Relaxed point defects in Ta3AlC2 (P63/mmc)

Each is one defect in a periodic cell, named by the atoms that it adds and removes. Nearby atoms may have rearranged, and its site needn't be the most stable one. Unless it was free, the lattice is the bulk crystal's, which may come from another functional.

One Ta vacancy (Al18C36Ta53), relaxed in r2SCAN:
107
Lattice="-9.2636 0 0 4.6318 -8.0225 0 0 0 19.1886" pbc="T T T"
Ta 0 -5.351 0.043
Ta -7.718 -2.673 0.043
Ta -1.546 -2.673 0.043
Ta -4.632 -8.005 0.06
Ta -6.16 -5.357 0.06
Ta -3.103 -5.357 0.06
C -3.066 -7.144 1.311
C 0 -7.124 1.333
C 3.066 -7.144 1.311
C -1.551 -4.461 1.336
C 1.551 -4.461 1.336
C -4.632 -4.432 1.311
C -6.182 -1.786 1.333
C -3.082 -1.786 1.333
C 0 -1.775 1.336
Ta -1.583 -6.265 2.545
Ta 1.583 -6.265 2.545
Ta -6.134 -3.587 2.545
Ta -3.13 -3.587 2.545
Ta -7.717 -0.844 2.545
Ta -1.546 -0.844 2.545
Ta 0 -3.566 2.572
Ta -4.632 -0.891 2.577
Al -1.581 -8.001 4.776
Al 1.581 -8.001 4.776
Al -4.632 -7.942 4.75
Al -6.106 -5.389 4.75
Al -3.158 -5.389 4.75
Al 0 -5.371 4.785
Al -7.7 -2.663 4.785
Al -4.632 -2.717 4.776
Al -1.563 -2.663 4.785
Ta -4.632 -6.24 7.002
Ta -1.545 -6.239 7.016
Ta 1.545 -6.239 7.016
Ta -6.175 -3.567 7.016
Ta -3.088 -3.567 7.016
Ta 0 -3.566 7.003
Ta -7.721 -0.89 7.016
Ta -4.632 -0.891 7
Ta -1.543 -0.89 7.016
C -3.086 -7.132 8.276
C 0 -7.133 8.27
C 3.086 -7.132 8.276
C -4.632 -4.455 8.276
C -1.541 -4.455 8.274
C 1.541 -4.455 8.274
C -6.174 -1.782 8.27
C -3.089 -1.782 8.27
C 0 -1.786 8.274
Ta 4.632 -8.022 9.582
Ta -3.089 -5.349 9.582
Ta 0 -5.349 9.58
Ta 3.089 -5.349 9.582
Ta -4.632 -2.673 9.583
Ta -1.544 -2.674 9.58
Ta 1.544 -2.674 9.58
Ta -6.175 -0.001 9.583
Ta -3.089 -0.001 9.583
C -4.632 -6.24 10.9
C -1.544 -6.24 10.898
C 1.544 -6.24 10.898
C -6.175 -3.566 10.898
C -3.089 -3.566 10.898
C 0 -3.566 10.897
C -7.719 -0.891 10.898
C -4.632 -0.891 10.899
C -1.544 -0.891 10.898
Ta -3.087 -7.132 12.167
Ta 0 -7.131 12.167
Ta 3.087 -7.132 12.167
Ta -4.632 -4.456 12.167
Ta -1.543 -4.456 12.165
Ta 1.543 -4.456 12.165
Ta -6.176 -1.783 12.167
Ta -3.087 -1.783 12.167
Ta 0 -1.784 12.165
Al -1.546 -8.022 14.391
Al 1.546 -8.022 14.391
Al -3.086 -5.347 14.399
Al 0 -5.34 14.397
Al 3.086 -5.347 14.399
Al -4.632 -2.676 14.391
Al -1.537 -2.678 14.397
Al 1.537 -2.678 14.397
Al 0 -0.002 14.399
Ta -3.095 -7.127 16.626
Ta 0 -7.126 16.621
Ta 3.095 -7.127 16.626
Ta -4.632 -4.466 16.626
Ta -1.552 -4.462 16.639
Ta 1.552 -4.462 16.639
Ta -6.18 -1.785 16.621
Ta -3.084 -1.785 16.621
Ta 0 -1.773 16.639
C -4.632 -0.891 17.834
C -4.632 -6.24 17.885
C -1.545 -6.241 17.886
C 1.545 -6.241 17.886
C -6.175 -3.566 17.886
C -3.089 -3.566 17.886
C 0 -3.566 17.902
C -7.719 -0.89 17.886
C -1.544 -0.89 17.886
Ta -4.632 -2.647 19.145
Ta -6.152 -0.014 19.145
Ta -3.111 -0.014 19.145

One Al vacancy (Al17C36Ta54), relaxed in r2SCAN:
107
Lattice="-9.2636 0 0 4.6318 -8.0225 0 0 0 19.1886" pbc="T T T"
Ta -3.088 -5.348 0.013
Ta 0 -5.348 0.014
Ta 3.088 -5.348 0.013
Ta -4.632 -2.674 0.03
Ta -1.544 -2.674 0.013
Ta 1.544 -2.674 0.013
Ta -6.176 0 0.013
Ta -3.088 0 0.013
Ta 0 0 0.013
C -3.085 -7.129 1.317
C 0 -7.133 1.322
C 3.085 -7.129 1.317
C -4.632 -4.474 1.336
C -1.546 -4.456 1.322
C 1.546 -4.456 1.322
C -6.19 -1.774 1.336
C -3.073 -1.774 1.336
C 0 -1.787 1.317
Ta -4.632 -6.244 2.567
Ta -1.55 -6.243 2.574
Ta 1.55 -6.243 2.574
Ta -6.176 -3.566 2.581
Ta -3.087 -3.566 2.581
Ta 0 -3.559 2.574
Ta -7.724 -0.889 2.567
Ta -4.632 -0.891 2.581
Ta -1.54 -0.889 2.567
Al -6.127 -5.41 4.797
Al -3.136 -5.41 4.797
Al 0 -5.348 4.797
Al -4.632 -2.674 4.797
Al -7.749 -2.601 4.797
Al -1.514 -2.601 4.797
Al -6.254 -0.011 4.797
Al -3.01 -0.011 4.797
Ta -4.632 -6.244 7.027
Ta -1.55 -6.243 7.02
Ta 1.55 -6.243 7.02
Ta -6.176 -3.566 7.014
Ta -3.087 -3.566 7.014
Ta 0 -3.559 7.02
Ta -7.724 -0.889 7.027
Ta -4.632 -0.891 7.014
Ta -1.54 -0.889 7.027
C -3.085 -7.129 8.278
C 0 -7.133 8.272
C 3.085 -7.129 8.278
C -4.632 -4.474 8.258
C -1.546 -4.456 8.272
C 1.546 -4.456 8.272
C -6.19 -1.774 8.258
C -3.073 -1.774 8.258
C 0 -1.787 8.278
Ta -3.088 -5.348 9.581
Ta 0 -5.348 9.58
Ta 3.088 -5.348 9.581
Ta -4.632 -2.674 9.564
Ta -1.544 -2.674 9.581
Ta 1.544 -2.674 9.581
Ta -6.176 0 9.581
Ta -3.088 0 9.581
Ta 0 0 9.581
C -4.632 -6.239 10.901
C -1.543 -6.239 10.9
C 1.543 -6.239 10.9
C -6.172 -3.563 10.899
C -3.092 -3.563 10.899
C 0 -3.567 10.9
C -7.719 -0.892 10.901
C -4.632 -0.896 10.899
C -1.545 -0.892 10.901
Ta -3.087 -7.131 12.165
Ta 0 -7.131 12.163
Ta 3.087 -7.131 12.165
Ta -4.632 -4.455 12.165
Ta -1.544 -4.457 12.163
Ta 1.544 -4.457 12.163
Ta -6.174 -1.784 12.165
Ta -3.089 -1.784 12.165
Ta 0 -1.783 12.165
Al -6.177 -5.345 14.391
Al -3.087 -5.345 14.391
Al 0 -5.348 14.391
Al -7.717 -2.677 14.391
Al -4.632 -2.674 14.391
Al -1.546 -2.677 14.391
Al -6.172 -0.001 14.391
Al -3.091 -0.001 14.391
Al 0 0 14.391
Ta -3.087 -7.131 16.618
Ta 0 -7.131 16.62
Ta 3.087 -7.131 16.618
Ta -4.632 -4.455 16.618
Ta -1.544 -4.457 16.62
Ta 1.544 -4.457 16.62
Ta -6.174 -1.784 16.618
Ta -3.089 -1.784 16.618
Ta 0 -1.783 16.618
C -4.632 -6.239 17.882
C -1.543 -6.239 17.882
C 1.543 -6.239 17.882
C -6.172 -3.563 17.884
C -3.092 -3.563 17.884
C 0 -3.567 17.882
C -7.719 -0.892 17.882
C -4.632 -0.896 17.884
C -1.545 -0.892 17.882
